Relaxed point defects in LiTlMgZnS4 (I-4)

Each is one defect in a periodic cell, named by the atoms that it adds and removes. Nearby atoms may have rearranged, and its site needn't be the most stable one. Unless it was free, the lattice is the bulk crystal's, which may come from another functional.

One interstitial Tl atom (Li6Mg6S24Tl7Zn6, charge +1), loosely relaxed in r2SCAN+rVV10:
49
Lattice="2.7968 -8.3904 -5.6264 2.7968 8.3904 -5.6264 8.3904 -2.7968 5.6264" pbc="T T T"
Mg 5.622 -2.732 -8.449
S 4.106 -4.209 -7.199
S 7.073 -1.342 -7.093
S 4.079 1.536 -7.138
Li 3.758 4.165 -6.613
Tl 5.6 -5.607 -5.693
Li 8.197 2.682 -5.731
Li 8.342 -2.753 -5.642
Tl 5.5 0.014 -5.633
Li 2.811 8.34 -5.643
Tl 11 0.08 -5.491
S 4.223 -7.143 -4.222
S 7.009 -4.118 -4.209
S 4.101 -1.555 -4.225
S 6.924 1.477 -4.169
S 12.577 -4.011 -4.086
S 9.641 -1.493 -4.082
S 4.359 4.251 -4.135
Mg 2.832 -5.632 -2.97
Mg 8.413 -5.602 -2.856
Zn 5.575 -2.821 -2.92
Zn 5.602 -8.336 -2.774
Zn 11.124 -2.711 -2.788
Mg 8.271 0.013 -2.787
Zn 5.598 2.785 -2.797
Mg 2.713 -0.251 -2.701
S 4.273 -4.224 -1.561
S 4.222 1.334 -1.59
S 9.761 1.524 -1.566
S 6.877 -6.896 -1.476
S 9.859 -4.187 -1.47
S 6.78 -1.407 -1.489
S 6.836 4.25 -1.463
S 1.306 -1.652 -1.277
S 9.741 -9.744 -1.196
Li 11.135 -5.668 -0.07
Tl 8.127 -3 -0.08
Li 5.597 0.099 -0.057
Tl 3.196 -2.701 0.145
Tl 8.35 2.939 0.06
Tl 10.567 -0.28 0.662
S 6.659 -4.436 1.404
S 9.73 -6.834 1.531
S 7.016 1.27 1.457
S 4.397 -1.139 1.596
S 9.023 -2.078 2.133
Zn 8.265 -5.437 2.69
Mg 5.673 -2.773 2.919
Zn 8.195 -0.036 2.989

One interstitial Tl atom (Li6Mg6S24Tl7Zn6, charge +2, atomic moments summing to 0.7 μB), loosely relaxed in r2SCAN+rVV10:
49
Lattice="2.7968 -8.3904 -5.6264 2.7968 8.3904 -5.6264 8.3904 -2.7968 5.6264" pbc="T T T"
Mg 5.56 -2.752 -8.423
Zn 8.402 0.06 -8.355
S 4.172 1.4 -7.182
S 4.069 -4.172 -7.119
S 7.105 -1.415 -7.105
Li 4.015 4.214 -6.92
Tl 5.604 -5.592 -5.679
Li 8.21 2.763 -5.667
Li 8.319 -2.807 -5.594
Tl 5.607 -0.089 -5.586
Tl 11.016 0.014 -5.497
S 4.257 -7.194 -4.24
S 4.081 -1.54 -4.201
S 6.944 1.48 -4.152
S 4.263 4.209 -4.153
S 6.948 -4.11 -4.144
S 12.551 -4.051 -4.107
S 9.65 -1.531 -4.066
Mg 2.903 -5.69 -3.004
Zn 5.491 -2.833 -2.869
Mg 8.346 -5.596 -2.804
Zn 11.105 -2.795 -2.791
Mg 8.268 -0.02 -2.782
Zn 5.58 2.773 -2.808
Mg 2.731 -0.173 -2.719
Mg 8.382 5.626 -2.658
S 4.225 1.359 -1.566
S 4.16 -4.203 -1.494
S 6.732 -1.397 -1.483
S 9.779 1.446 -1.486
S 6.852 -6.909 -1.397
S 9.836 -4.208 -1.427
S 1.247 -1.547 -1.36
S 6.804 4.215 -1.448
S 9.798 -9.758 -1.27
Tl 8.099 -2.968 -0.117
Li 11.093 -5.669 0.007
Li 5.572 0.103 -0.043
Li 11.157 5.545 0.013
Tl 8.287 2.897 0.092
Tl 3.068 -2.599 0.162
Tl 10.869 -0.334 0.342
S 6.723 -4.345 1.48
S 6.934 1.293 1.487
S 9.718 -6.9 1.595
S 4.364 -1.142 1.604
S 9.291 -1.714 1.854
Zn 8.243 -5.475 2.71
Zn 8.194 0.067 2.986

S in place of one Li atom (Li5Mg6S25Tl6Zn6, charge +1), loosely relaxed in r2SCAN+rVV10:
48
Lattice="2.7968 -8.3904 -5.6264 2.7968 8.3904 -5.6264 8.3904 -2.7968 5.6264" pbc="T T T"
S 5.243 0.437 -10.547
Mg 5.744 -2.877 -8.355
Mg 5.481 2.85 -8.372
Zn 8.52 -0.205 -8.335
S 4.078 -4.195 -7.147
S 7.131 -1.459 -6.998
S 4.09 1.423 -7.008
Tl 5.619 -5.612 -5.755
Li 8.357 2.761 -5.677
Tl 5.603 -0.001 -5.558
Li 2.806 2.815 -5.578
Li 8.398 -2.864 -5.543
S 6.92 -4.173 -4.157
S 4.164 -1.534 -4.173
S 9.814 -1.523 -4.157
S 4.236 4.089 -4.162
S 7.045 1.497 -4.129
S 4.165 -7.151 -3.927
S 12.677 -4.006 -3.94
Mg 2.754 -0.045 -2.855
Mg 8.386 -5.618 -2.848
Zn 5.546 -2.817 -2.816
Mg 8.426 -0.024 -2.819
Zn 5.63 2.794 -2.821
Zn 11.101 -2.707 -2.65
S 9.781 -9.698 -1.728
S 6.862 -6.985 -1.523
S 4.273 -4.223 -1.478
S 9.855 -4.241 -1.479
S 1.24 -1.378 -1.529
S 6.886 -1.401 -1.522
S 4.303 1.336 -1.528
S 9.984 1.371 -1.515
S 6.9 4.27 -1.494
Tl 8.465 2.821 -0.185
Tl 8.399 -8.406 -0.059
Tl 2.735 -2.754 -0.109
Li 11.197 -5.597 -0.041
Tl 8.343 -2.815 -0.01
Li 5.655 0.024 -0.031
S 9.819 -6.908 1.394
S 6.957 -4.364 1.407
S 4.203 -1.29 1.369
S 9.804 -1.316 1.417
S 7.072 1.418 1.383
Zn 8.443 -5.584 2.725
Mg 5.569 -2.825 2.665
Zn 8.413 0.027 2.68

S in place of one Li atom (Li5Mg6S25Tl6Zn6, charge +3), loosely relaxed in r2SCAN+rVV10:
48
Lattice="2.7968 -8.3904 -5.6264 2.7968 8.3904 -5.6264 8.3904 -2.7968 5.6264" pbc="T T T"
S 5.586 -0.026 -11.15
Mg 5.464 2.838 -8.454
Mg 5.689 -2.808 -8.437
Zn 8.488 -0.238 -8.303
S 4.06 -4.108 -7.164
S 4.115 1.435 -7.061
S 7.059 -1.439 -7.03
Tl 5.743 -5.414 -5.885
Li 8.365 -2.819 -5.58
Tl 11.018 0.207 -5.55
Li 2.78 2.755 -5.581
Tl 5.581 0.019 -5.534
Tl 5.757 5.361 -5.52
S 4.035 -7.283 -4.301
S 12.707 -3.955 -4.228
S 9.751 -1.481 -4.182
S 6.934 -4.114 -4.149
S 4.148 -1.512 -4.134
S 7.042 1.515 -4.136
S 4.177 4.024 -4.125
Mg 8.386 -5.577 -2.856
Zn 5.566 -2.768 -2.803
Mg 2.817 0.012 -2.8
Mg 8.364 -0.028 -2.794
Zn 5.627 2.765 -2.805
Zn 11.148 2.808 -2.803
Zn 11.088 -2.596 -2.703
S 6.789 -6.929 -1.578
S 4.319 -4.301 -1.559
S 9.759 -9.587 -1.475
S 9.913 -4.194 -1.547
S 6.881 -1.412 -1.461
S 4.351 1.339 -1.455
S 9.94 1.342 -1.471
S 6.861 4.263 -1.482
S 1.413 -1.508 -1.378
Tl 8.268 2.667 -0.218
Li 5.593 -5.587 0.007
Li 11.189 -5.531 -0.035
Tl 8.399 -2.816 -0.01
Li 5.641 -0.024 0.024
S 9.792 -6.794 1.45
S 6.985 -4.295 1.49
S 4.231 -1.315 1.453
S 9.799 -1.332 1.503
S 7.014 1.33 1.465
Mg 5.621 -2.791 2.815
Zn 8.434 0.018 2.759

S in place of one Li atom (Li5Mg6S25Tl6Zn6, charge -1), loosely relaxed in r2SCAN+rVV10:
48
Lattice="2.7968 -8.3904 -5.6264 2.7968 8.3904 -5.6264 8.3904 -2.7968 5.6264" pbc="T T T"
Mg 5.663 -2.748 -8.417
Zn 8.41 -0.021 -8.392
Mg 5.643 2.684 -8.442
S 4.234 -4.183 -7.068
S 4.121 1.356 -7.074
S 7.14 -1.433 -7
Li 2.864 2.844 -5.729
Li 2.829 -2.927 -5.582
Tl 5.58 -0.052 -5.555
Li 8.393 2.736 -5.608
Tl 5.604 -5.726 -5.534
Li 8.344 -2.891 -5.512
Tl 11.033 -0.185 -5.313
S 4.15 4.096 -4.17
S 4.184 -7.221 -4.142
S 12.664 -3.997 -4.054
S 4.216 -1.616 -4.092
S 6.986 1.481 -4.095
S 7.054 -4.262 -4.019
S 9.574 -1.632 -3.864
Mg 2.831 -0.078 -2.772
Zn 5.545 2.805 -2.809
Mg 8.518 -5.807 -2.734
Zn 5.628 -2.927 -2.743
Zn 11.153 -2.91 -2.681
Mg 8.283 0.019 -2.633
S 1.214 -1.327 -1.477
S 4.326 1.341 -1.463
S 9.887 1.441 -1.476
S 6.817 4.284 -1.534
S 6.949 -7.104 -1.352
S 4.259 -4.28 -1.429
S 6.825 -1.454 -1.361
S 9.892 -4.33 -1.348
S 9.742 -10.34 -0.739
Tl 2.712 -2.744 -0.064
Tl 8.532 3.115 -0.098
Tl 8.393 -2.827 0.078
Li 5.63 0.025 0.094
S 10.031 -1.359 1.347
S 7.184 1.477 1.271
S 4.139 -1.325 1.431
S 9.813 -6.986 1.521
S 6.968 -4.344 1.501
Zn 8.82 0.225 2.496
Zn 8.454 -5.601 2.809
Mg 5.593 -2.774 2.787
S 6.891 -0.738 3.168

S in place of one Li atom (Li5Mg6S25Tl6Zn6, charge +2, atomic moments summing to 0.7 μB), loosely relaxed in r2SCAN+rVV10:
48
Lattice="2.7968 -8.3904 -5.6264 2.7968 8.3904 -5.6264 8.3904 -2.7968 5.6264" pbc="T T T"
S 5.574 -0.034 -10.751
Mg 5.446 2.901 -8.374
Mg 5.716 -2.879 -8.32
Zn 8.476 -0.193 -8.319
S 4.053 -4.186 -7.114
S 7.112 -1.454 -6.985
S 4.096 1.457 -7.015
Tl 5.658 -5.546 -5.773
Li 8.367 2.769 -5.67
Tl 5.605 0.023 -5.556
Li 2.787 2.833 -5.59
Li 8.379 -2.854 -5.531
S 4.171 -1.517 -4.175
S 9.79 -1.497 -4.17
S 4.197 4.095 -4.151
S 6.92 -4.16 -4.128
S 7.034 1.529 -4.13
S 4.071 -7.217 -3.993
S 12.673 -4.01 -3.959
Mg 2.815 0.025 -2.885
Mg 8.389 -5.602 -2.827
Zn 5.555 -2.776 -2.807
Mg 8.404 -0.001 -2.825
Zn 5.611 2.808 -2.823
Zn 11.084 -2.617 -2.655
S 9.814 -9.726 -1.645
S 1.356 -1.447 -1.601
S 6.852 -6.984 -1.531
S 4.294 -4.239 -1.51
S 9.891 -4.208 -1.509
S 6.891 -1.382 -1.509
S 4.323 1.354 -1.493
S 9.957 1.392 -1.507
S 6.871 4.286 -1.49
Tl 8.335 2.741 -0.21
Tl 8.369 -8.386 -0.06
Li 11.182 -5.561 -0.027
Tl 2.802 -2.829 -0.042
Tl 8.371 -2.795 -0.026
Li 5.647 0.009 -0.007
S 9.786 -6.879 1.388
S 6.953 -4.321 1.396
S 4.189 -1.275 1.399
S 9.807 -1.293 1.423
S 7.046 1.374 1.438
Zn 8.37 -5.586 2.707
Mg 5.574 -2.811 2.698
Zn 8.427 0.004 2.726

S in place of one Mg atom (Li6Mg5S25Tl6Zn6, charge +2), loosely relaxed in r2SCAN+rVV10:
48
Lattice="2.7968 -8.3904 -5.6264 2.7968 8.3904 -5.6264 8.3904 -2.7968 5.6264" pbc="T T T"
Li 5.594 -0.016 -11.236
Mg 5.522 -2.839 -8.324
S 4.286 1.71 -7.287
S 7.157 -1.464 -7.116
S 4.071 -4.267 -7.004
Tl 11.128 -0.159 -5.696
Tl 5.586 -5.764 -5.591
Li 8.362 -2.856 -5.576
Li 2.806 -2.827 -5.62
Tl 5.835 0.008 -5.622
Tl 5.317 5.785 -5.458
S 4.185 -1.411 -4.293
S 4.349 -7.38 -4.164
S 7.033 1.602 -4.152
S 6.983 -4.18 -4.142
S 12.628 -4.111 -4.127
S 9.719 -1.48 -4.11
S 4.124 4.095 -4.092
Zn 11.129 -2.854 -2.955
Zn 5.594 -2.757 -3.042
S 2.662 -5.413 -2.894
Mg 2.823 0.051 -2.873
Zn 5.784 -8.502 -2.813
Mg 8.443 -5.579 -2.773
Mg 8.307 0.022 -2.768
Zn 5.591 2.84 -2.766
Mg 8.441 5.486 -2.815
Zn 10.996 2.887 -2.681
S 3.909 -4.22 -1.691
S 9.924 -9.856 -1.478
S 6.944 -7 -1.454
S 6.786 -1.462 -1.523
S 1.26 -1.314 -1.547
S 4.336 1.359 -1.513
S 9.962 -4.159 -1.446
S 9.806 1.392 -1.425
S 6.896 4.226 -1.434
Li 5.52 -5.605 -0.141
Tl 8.376 -2.756 -0.022
Li 5.6 -0.007 -0.034
Li 11.177 0.093 -0.007
Tl 8.322 2.792 0.084
S 6.967 -4.358 1.365
S 4.319 -1.416 1.417
S 9.802 -1.267 1.421
S 6.948 1.254 1.511
S 9.689 -6.877 1.661
Zn 8.409 -0.004 2.817

S in place of one Mg atom (Li6Mg5S25Tl6Zn6, charge +4), loosely relaxed in r2SCAN+rVV10:
48
Lattice="2.7968 -8.3904 -5.6264 2.7968 8.3904 -5.6264 8.3904 -2.7968 5.6264" pbc="T T T"
Mg 5.458 -2.802 -8.449
Zn 8.528 -0.165 -8.21
S 4.411 1.578 -7.306
S 3.984 -4.2 -7.115
S 7.056 -1.504 -7.1
Tl 5.737 -5.33 -5.799
Tl 11.142 -0.372 -5.753
Li 8.371 2.67 -5.662
Li 2.842 -2.823 -5.6
Li 8.398 -2.836 -5.59
Tl 5.853 -0.09 -5.469
Tl 5.227 5.698 -5.471
S 12.619 -4.061 -4.231
S 4.16 -1.462 -4.202
S 7.042 -4.132 -4.079
S 9.71 -1.491 -4.084
S 7.011 1.574 -4.079
S 4.083 4.032 -4.093
S 4.071 -6.835 -3.901
Zn 11.037 -2.995 -3.02
Zn 5.657 -2.702 -2.986
Mg 2.81 0.083 -2.864
Mg 8.47 -5.655 -2.772
S 2.834 -5.625 -2.816
Mg 8.333 0.03 -2.719
Zn 5.57 2.835 -2.735
Zn 10.874 3.089 -2.592
S 4.009 -4.388 -1.659
S 6.789 -1.427 -1.464
S 1.276 -1.284 -1.525
S 9.891 1.41 -1.464
S 6.887 4.265 -1.488
S 6.979 -7.044 -1.401
S 9.957 -4.221 -1.432
S 4.272 1.393 -1.436
Li 11.225 0.056 -0.079
Li 11.147 -11.103 -0.024
Tl 8.41 -2.759 -0.044
Li 5.564 0.013 -0.003
Tl 8.324 2.804 -0.018
S 6.951 -4.327 1.333
S 4.102 -1.263 1.395
S 9.85 -1.267 1.361
S 6.973 1.277 1.433
S 10.029 -7.256 1.681
Mg 5.535 -2.829 2.669
Zn 8.409 -0.023 2.688
S 7.134 -1.502 3.995

S in place of one Mg atom (Li6Mg5S25Tl6Zn6, charge -2), loosely relaxed in r2SCAN+rVV10:
48
Lattice="2.7968 -8.3904 -5.6264 2.7968 8.3904 -5.6264 8.3904 -2.7968 5.6264" pbc="T T T"
S 5.716 1.46 -8.821
Mg 5.582 -2.729 -8.455
Zn 8.612 -0.184 -8.328
S 4.077 -4.106 -7.099
S 7.087 -1.424 -7.069
S 3.611 1.411 -6.896
Tl 5.517 0.232 -5.879
Tl 5.614 -5.494 -5.594
Li 8.401 -2.772 -5.635
Li 13.919 -2.784 -5.566
Li 2.804 -2.742 -5.538
S 4.536 -7.438 -4.33
S 6.994 1.58 -4.258
S 9.748 -1.482 -4.17
S 4.267 -1.395 -4.192
S 4.176 4.183 -4.179
S 12.497 -4.08 -4.137
S 7.081 -4.021 -4.114
Mg 8.373 0.076 -2.9
Zn 5.585 2.828 -2.888
Mg 8.285 -5.65 -2.766
Zn 11.055 -2.823 -2.759
Zn 5.601 -2.708 -2.805
Mg 2.83 0.017 -2.834
Mg 8.435 5.588 -2.762
S 4.353 -4.185 -1.599
S 6.939 -1.287 -1.483
S 4.323 1.438 -1.518
S 9.828 1.469 -1.514
S 6.859 4.23 -1.492
S 9.871 -9.777 -1.392
S 6.93 -7.072 -1.364
S 9.794 -4.295 -1.44
S 1.304 -1.313 -1.445
Tl 2.886 -2.873 -0.162
Li 5.598 -5.518 -0.093
Tl 8.405 -2.74 -0.001
Li 5.569 0.019 -0.032
Tl 8.32 2.795 0.033
Li 11.02 0.168 0.107
Tl 8.59 -8.294 0.276
S 4.312 -1.39 1.438
S 6.971 -4.253 1.462
S 6.902 1.272 1.507
S 9.892 -6.764 1.632
S 9.74 -1.245 1.566
Zn 8.42 -5.507 2.797
Zn 8.331 0.033 2.899

S in place of one Mg atom (Li6Mg5S25Tl6Zn6, charge -4), loosely relaxed in r2SCAN+rVV10:
48
Lattice="2.7968 -8.3904 -5.6264 2.7968 8.3904 -5.6264 8.3904 -2.7968 5.6264" pbc="T T T"
Mg 5.632 -2.851 -8.621
Zn 8.206 0.09 -8.356
S 4.092 -4.123 -7.331
S 7.163 -1.622 -7.288
S 5.329 1.879 -7.271
S 3.732 0.578 -6.876
Li 2.951 2.644 -5.775
Li 8.319 -2.896 -5.69
Tl 5.163 -6.045 -5.622
Li 13.854 -2.508 -5.446
Tl 5.939 -0.444 -5.086
S 6.817 -4.131 -4.352
S 12.54 -4.138 -4.285
S 9.647 -1.542 -4.287
S 4.273 4.059 -4.343
S 1.997 -3.364 -3.95
S 7.415 1.723 -4.023
S 3.721 -1.873 -3.907
S 3.563 -6.924 -3.437
Mg 8.137 -5.66 -3.069
Zn 10.902 -2.97 -3.083
Zn 5.737 2.829 -2.959
Zn 5.614 -2.914 -2.823
Mg 8.58 0.036 -2.836
Mg 2.756 0.095 -2.816
S 9.622 -4.338 -1.659
S 4.424 1.408 -1.735
S 6.876 -6.984 -1.556
S 6.939 -1.326 -1.59
S 10.171 1.417 -1.552
S 9.91 -9.668 -1.509
S 6.952 4.296 -1.542
S 4.52 -4.165 -1.295
S 1.297 -1.101 -1.226
Li 11.287 -5.407 -0.396
Li 5.549 0.035 -0.19
Tl 8.447 2.755 -0.228
Tl 8.369 -2.78 -0.094
Tl 2.942 -2.739 -0.101
Li 5.845 -5.549 0.014
Tl 8.665 -7.989 0.386
S 6.944 1.328 1.258
S 9.79 -1.242 1.361
S 4.177 -1.1 1.432
S 7.05 -4.141 1.557
Zn 8.326 0.083 2.715
Mg 5.588 -2.564 2.812
Zn 8.608 -5.302 2.877

S in place of one Mg atom (Li6Mg5S25Tl6Zn6, charge +3, atomic moments summing to 0.7 μB), loosely relaxed in r2SCAN+rVV10:
48
Lattice="2.7968 -8.3904 -5.6264 2.7968 8.3904 -5.6264 8.3904 -2.7968 5.6264" pbc="T T T"
Mg 5.5 -2.819 -8.497
S 5.528 2.583 -8.475
Zn 8.422 -0.056 -8.262
S 4.25 1.364 -7.347
S 4.004 -4.173 -7.111
S 7.055 -1.5 -7.115
Tl 11.117 -0.367 -5.787
Li 2.86 2.853 -5.754
Tl 5.665 -5.378 -5.711
Li 8.356 -2.878 -5.628
Li 2.818 -2.831 -5.58
Li 8.422 2.707 -5.587
Tl 5.49 5.63 -5.553
Tl 5.771 -0.14 -5.491
S 12.575 -4.119 -4.256
S 4.124 4.072 -4.175
S 6.992 -4.092 -4.064
S 4.134 -1.479 -4.15
S 9.689 -1.539 -4.145
S 6.955 1.554 -4.135
S 4.018 -7.018 -3.997
Zn 11.082 -2.961 -2.993
Mg 2.788 0.102 -2.853
Mg 8.424 -5.614 -2.768
Zn 5.595 -2.704 -2.82
Mg 8.373 0.06 -2.827
Zn 5.524 2.835 -2.786
Zn 10.921 3.136 -2.55
S 1.341 -1.302 -1.482
S 6.87 -1.317 -1.475
S 9.894 1.419 -1.512
S 6.873 4.244 -1.529
S 6.952 -7.023 -1.389
S 9.939 -4.209 -1.432
S 4.252 1.422 -1.429
S 4.45 -4.062 -1.307
Tl 8.423 -2.702 -0.051
Li 5.556 0.031 -0.001
Tl 8.289 2.766 -0.05
Li 11.127 5.59 -0.043
S 7.003 -4.272 1.375
S 9.864 -1.214 1.369
S 4.115 -1.193 1.456
S 6.947 1.292 1.461
S 9.984 -7.393 1.644
Mg 5.526 -2.799 2.67
Zn 8.407 0.004 2.715
S 7.141 -1.51 3.995

S in place of one Mg atom (Li6Mg5S25Tl6Zn6, charge +1, atomic moments summing to 0.7 μB), loosely relaxed in r2SCAN+rVV10:
48
Lattice="2.7968 -8.3904 -5.6264 2.7968 8.3904 -5.6264 8.3904 -2.7968 5.6264" pbc="T T T"
Li 5.564 0.002 -11.165
Mg 5.581 -2.863 -8.352
Zn 8.497 -0.119 -8.397
S 7.135 -1.48 -7.071
S 4.007 1.384 -7.079
S 4.095 -4.277 -7.048
Li 2.894 -2.76 -5.704
Tl 5.648 0.068 -5.738
Tl 5.558 -5.776 -5.584
Li 8.396 -2.856 -5.59
Tl 11.15 -0.114 -5.618
Tl 5.342 5.769 -5.478
S 4.206 -1.442 -4.253
S 6.995 -4.186 -4.171
S 7.021 1.532 -4.194
S 4.299 -7.311 -4.107
S 12.613 -4.166 -4.112
S 9.778 -1.535 -4.096
S 4.155 4.049 -4.129
S 2.748 -5.075 -2.992
Zn 5.673 -2.711 -3.039
Mg 2.831 0.015 -2.867
Mg 8.39 -5.649 -2.818
Zn 11.212 -2.866 -2.792
Mg 8.359 0.01 -2.829
Zn 5.627 2.787 -2.799
Mg 8.418 5.536 -2.791
Zn 11.011 2.924 -2.694
S 3.995 -4.02 -1.738
S 9.877 -4.264 -1.48
S 6.861 -1.434 -1.522
S 1.236 -1.277 -1.5
S 4.327 1.353 -1.513
S 9.857 1.378 -1.46
S 6.904 4.194 -1.451
S 9.911 -9.834 -1.434
S 6.921 -7.016 -1.43
Li 5.493 -5.598 -0.127
Li 5.595 -0.033 -0.058
Tl 8.407 -2.799 -0.032
Li 11.158 -0.003 -0.002
Tl 8.351 2.764 0.062
S 6.926 -4.323 1.386
S 4.286 -1.37 1.442
S 9.785 -6.664 1.548
S 9.777 -1.307 1.46
S 6.948 1.218 1.477
Zn 8.386 -0.024 2.824

S in place of one Mg atom (Li6Mg5S25Tl6Zn6, charge -1, atomic moments summing to 0.6 μB), loosely relaxed in r2SCAN+rVV10:
48
Lattice="2.7968 -8.3904 -5.6264 2.7968 8.3904 -5.6264 8.3904 -2.7968 5.6264" pbc="T T T"
S 6.077 1.9 -8.563
Mg 5.579 -2.756 -8.464
Zn 8.619 -0.2 -8.329
S 4.054 -4.133 -7.123
S 7.064 -1.41 -7.095
S 3.799 1.428 -6.992
Tl 5.521 0.152 -5.755
Tl 5.647 -5.508 -5.743
Li 8.359 -2.761 -5.621
Li 13.939 -2.785 -5.593
S 4.537 -7.359 -4.284
S 7.007 -4.085 -4.16
S 4.205 -1.458 -4.201
S 9.742 -1.473 -4.172
S 7.009 1.541 -4.21
S 4.176 4.138 -4.161
S 12.533 -4.048 -4.112
Mg 2.792 -0.012 -2.857
Zn 5.609 2.817 -2.87
Mg 8.311 -5.636 -2.8
Zn 5.566 -2.754 -2.844
Zn 11.066 -2.789 -2.763
Mg 8.381 0.043 -2.846
Mg 8.422 5.602 -2.733
S 9.796 -4.255 -1.467
S 4.332 -4.187 -1.537
S 6.895 -1.345 -1.508
S 4.323 1.384 -1.543
S 9.838 1.456 -1.471
S 6.845 4.238 -1.466
S 9.866 -9.753 -1.377
S 6.904 -7.029 -1.409
S 1.297 -1.316 -1.433
Li 5.575 -5.561 -0.058
Tl 2.842 -2.852 -0.103
Li 11.144 -5.566 0.039
Tl 8.339 -2.787 -0.001
Li 5.59 0.004 -0.035
Tl 8.337 2.824 0.023
Li 11.068 0.089 0.072
Tl 8.506 -8.244 0.22
S 4.314 -1.383 1.439
S 6.925 -4.265 1.488
S 9.735 -1.285 1.512
S 6.933 1.291 1.481
S 9.827 -6.741 1.595
Zn 8.379 -5.511 2.815
Zn 8.33 -0.003 2.854

S in place of one Mg atom (Li6Mg5S25Tl6Zn6, charge -3, atomic moments summing to 0.7 μB), loosely relaxed in r2SCAN+rVV10:
48
Lattice="2.7968 -8.3904 -5.6264 2.7968 8.3904 -5.6264 8.3904 -2.7968 5.6264" pbc="T T T"
Mg 5.618 -2.848 -8.565
Zn 8.203 0.08 -8.387
S 4.089 -4.119 -7.262
S 5.359 2.071 -7.345
S 7.186 -1.613 -7.229
S 3.731 0.816 -6.866
Li 2.848 2.724 -5.653
Tl 5.246 -6.056 -5.622
Li 8.37 -2.872 -5.637
Li 2.784 -8.156 -5.486
Tl 5.893 -0.247 -5.317
S 6.912 -4.152 -4.315
S 12.587 -4.096 -4.257
S 9.765 -1.453 -4.274
S 4.274 4.095 -4.302
S 4.013 -1.697 -4.056
S 7.336 1.678 -4.03
S 3.625 -6.889 -3.448
Mg 8.231 -5.628 -2.999
Zn 11.003 -2.935 -3.019
Zn 5.648 -2.857 -2.888
Mg 2.855 0.031 -2.855
Zn 5.704 2.855 -2.906
Mg 8.559 0.047 -2.79
S 4.456 1.388 -1.706
S 9.739 -4.318 -1.608
S 6.974 -1.336 -1.578
S 9.895 -9.679 -1.476
S 6.865 -6.961 -1.5
S 10.081 1.418 -1.483
S 6.95 4.306 -1.517
S 4.531 -4.106 -1.36
S 1.301 -1.21 -1.385
Li 11.202 -5.583 -0.161
Li 5.577 0.022 -0.169
Tl 8.392 -2.794 -0.08
Tl 2.923 -2.749 -0.131
Tl 8.418 2.786 -0.143
Li 5.75 -5.505 0.023
Tl 8.497 -8.161 0.087
S 6.948 1.308 1.32
S 9.778 -1.284 1.437
S 4.145 -1.096 1.443
S 9.877 -6.693 1.462
S 6.998 -4.138 1.545
Zn 8.376 0.101 2.74
Zn 8.507 -5.44 2.791
Mg 5.555 -2.584 2.792

S in place of one Zn atom (Li6Mg6S25Tl6Zn5, charge +4), loosely relaxed in r2SCAN+rVV10:
48
Lattice="2.7968 -8.3904 -5.6264 2.7968 8.3904 -5.6264 8.3904 -2.7968 5.6264" pbc="T T T"
Mg 5.591 -2.769 -8.389
S 4.057 -4.166 -7.155
S 4.037 1.422 -7.174
S 7.105 -1.371 -7.127
Tl 5.28 -0.226 -5.85
Li 8.326 -2.765 -5.668
Tl 11.168 0.04 -5.598
Tl 5.363 -5.281 -5.392
S 4.179 -7.11 -4.214
S 12.597 -4.108 -4.166
S 9.719 -1.518 -4.211
S 7.1 -4.067 -4.15
S 4.188 -1.575 -4.11
S 4.461 3.954 -4.063
S 6.777 1.605 -4.014
Mg 2.724 -0.025 -2.96
Mg 2.783 -5.612 -2.852
Zn 11.101 -2.813 -2.872
Zn 5.589 -8.294 -2.809
Zn 5.712 -2.795 -2.8
S 5.614 2.783 -2.83
Mg 8.361 -5.597 -2.699
Mg 8.498 -0.099 -2.675
S 4.417 1.644 -1.641
S 6.782 3.956 -1.634
S 4.376 -4.27 -1.543
S 9.903 -4.196 -1.455
S 1.333 -1.354 -1.453
S 9.816 -9.854 -1.411
S 6.818 -6.957 -1.398
S 6.874 -1.358 -1.43
S 9.981 1.388 -1.45
Tl 3.135 -2.595 -0.266
Li 11.134 -5.608 -0.008
Li 5.617 -5.51 0.034
Tl 8.396 -2.819 0.005
Li 11.18 -0.117 -0.005
Li 5.661 0.038 0.005
Li 11.164 5.576 -0.022
Tl 8.565 2.476 0.265
S 9.808 -6.884 1.483
S 6.998 -4.308 1.504
S 4.208 -1.204 1.47
S 9.759 -1.249 1.483
S 6.902 1.245 1.573
Mg 5.654 -2.718 2.688
Zn 8.45 -5.565 2.805
Zn 8.312 -0.095 2.891

S in place of one Zn atom (Li6Mg6S25Tl6Zn5, charge +2), loosely relaxed in r2SCAN+rVV10:
48
Lattice="2.7968 -8.3904 -5.6264 2.7968 8.3904 -5.6264 8.3904 -2.7968 5.6264" pbc="T T T"
Mg 5.54 -2.673 -8.437
S 4.061 -4.155 -7.134
S 7.121 -1.382 -7.113
S 4.096 1.402 -7.133
Li 8.339 -2.831 -5.679
Tl 5.493 -0.098 -5.702
Tl 5.459 -5.363 -5.482
S 3.93 4.292 -4.308
S 4.201 -7.1 -4.202
S 12.542 -4.026 -4.202
S 9.75 -1.555 -4.227
S 7.052 -4.053 -4.109
S 4.209 -1.534 -4.121
S 7.034 1.401 -4.04
Mg 2.83 0.053 -2.92
Zn 5.626 -8.346 -2.823
Mg 2.812 -5.598 -2.821
Zn 11.125 -2.792 -2.821
S 5.704 2.707 -2.778
Mg 8.387 -5.588 -2.739
Zn 5.61 -2.805 -2.73
Mg 8.482 -0.149 -2.732
S 1.33 -1.261 -1.553
S 9.947 1.383 -1.558
S 9.813 -9.849 -1.464
S 4.478 1.52 -1.52
S 6.888 3.905 -1.528
S 6.846 -6.95 -1.433
S 4.264 -4.202 -1.449
S 9.902 -4.198 -1.442
S 6.899 -1.392 -1.42
Li 11.188 -0.015 -0.077
Tl 8.382 -8.357 0.015
Li 11.169 -5.588 0.015
Li 5.57 -5.543 0.01
Tl 2.714 -2.749 -0.05
Tl 8.405 -2.814 0.051
Li 5.662 -0.049 0.061
Tl 8.623 2.501 0.203
S 4.17 -1.286 1.448
S 9.816 -6.892 1.479
S 6.969 -4.315 1.477
S 9.809 -1.233 1.454
S 6.955 1.255 1.553
Mg 5.579 -2.782 2.717
Zn 8.456 -5.525 2.786
Zn 8.36 -0.085 2.872
Li 8.385 -2.791 5.573
